Relaxed surfaces of Ru3Sc2Sn2 (I4/mmm)

Miller indices refer to the conventional cell with roughly a = 3.2 Å, c = 22.8 Å. A slab's termination, or an adsorbate's site, needn't be the most stable one. Unless it was free, the lattice is the bulk crystal's, which may come from another functional.

A (001) slab with CO added as an adsorbate (CORu12Sc8Sn8), relaxed in r2SCAN with the first 16 atoms held:
30
Lattice="6.6445 0 0 0 6.6445 0 0 0 24.0027" pbc="T T F"
Sn 0 0 6.163
Sn 3.322 0 6.163
Sn 0 3.322 6.163
Sn 3.322 3.322 6.163
Ru 1.661 1.661 7.599
Ru 4.983 1.661 7.599
Ru 1.661 4.983 7.599
Ru 4.983 4.983 7.599
Sc 0 0 9.227
Sc 3.322 0 9.227
Sc 0 3.322 9.227
Sc 3.322 3.322 9.227
Ru 1.661 1.661 10.751
Ru 4.983 1.661 10.751
Ru 1.661 4.983 10.751
Ru 4.983 4.983 10.751
Sc 0.001 0 12.286
Sc 3.321 0 12.286
Sc 3.335 3.322 12.264
Sc 6.631 3.322 12.264
Ru 1.661 1.657 13.902
Ru 1.661 4.987 13.902
Ru 4.983 1.655 13.96
Ru 4.983 4.989 13.96
Sn 0.033 3.322 15.308
Sn 3.289 3.322 15.308
Sn 0.025 0 15.367
Sn 3.298 0 15.367
C 1.661 0 17.241
O 1.661 0 18.395

A (001) slab with CO added as an adsorbate (CORu12Sc8Sn8), relaxed in r2SCAN with the first 16 atoms held:
30
Lattice="6.6445 0 0 0 6.6445 0 0 0 24.0027" pbc="T T F"
Sn 0 0 6.163
Sn 3.322 0 6.163
Sn 0 3.322 6.163
Sn 3.322 3.322 6.163
Ru 1.661 1.661 7.599
Ru 4.983 1.661 7.599
Ru 1.661 4.983 7.599
Ru 4.983 4.983 7.599
Sc 0 0 9.227
Sc 3.322 0 9.227
Sc 0 3.322 9.227
Sc 3.322 3.322 9.227
Ru 1.661 1.661 10.751
Ru 4.983 1.661 10.751
Ru 1.661 4.983 10.751
Ru 4.983 4.983 10.751
Sc 0 0 12.262
Sc 3.322 0 12.278
Sc 0 3.322 12.276
Sc 3.322 3.321 12.273
Ru 1.661 1.661 13.904
Ru 4.983 1.661 13.904
Ru 1.661 4.983 13.904
Ru 4.983 4.983 13.904
Sn 0 3.324 15.35
Sn 3.322 3.322 15.339
Sn 0 6.643 15.301
Sn 3.322 6.643 15.357
C 0 6.582 18.482
O 0 0.95 18.983

A (001) slab with CO added as an adsorbate (CORu12Sc8Sn8), relaxed in r2SCAN with the first 16 atoms held:
30
Lattice="6.6445 0 0 0 6.6445 0 0 0 24.0027" pbc="T T F"
Sn 0 0 6.163
Sn 3.322 0 6.163
Sn 0 3.322 6.163
Sn 3.322 3.322 6.163
Ru 1.661 1.661 7.599
Ru 4.983 1.661 7.599
Ru 1.661 4.983 7.599
Ru 4.983 4.983 7.599
Sc 0 0 9.227
Sc 3.322 0 9.227
Sc 0 3.322 9.227
Sc 3.322 3.322 9.227
Ru 1.661 1.661 10.751
Ru 4.983 1.661 10.751
Ru 1.661 4.983 10.751
Ru 4.983 4.983 10.751
Sc 0.014 0.014 12.269
Sc 3.306 0.015 12.272
Sc 0.014 3.307 12.271
Sc 3.306 3.306 12.274
Ru 4.98 1.66 13.91
Ru 1.661 4.982 13.91
Ru 4.986 4.984 14.002
Sn 6.617 3.351 15.341
Sn 3.356 6.612 15.347
Sn 6.622 6.621 15.333
Sn 3.361 3.36 15.355
Ru 1.67 1.665 16.301
C 1.655 1.649 18.151
O 1.646 1.639 19.303
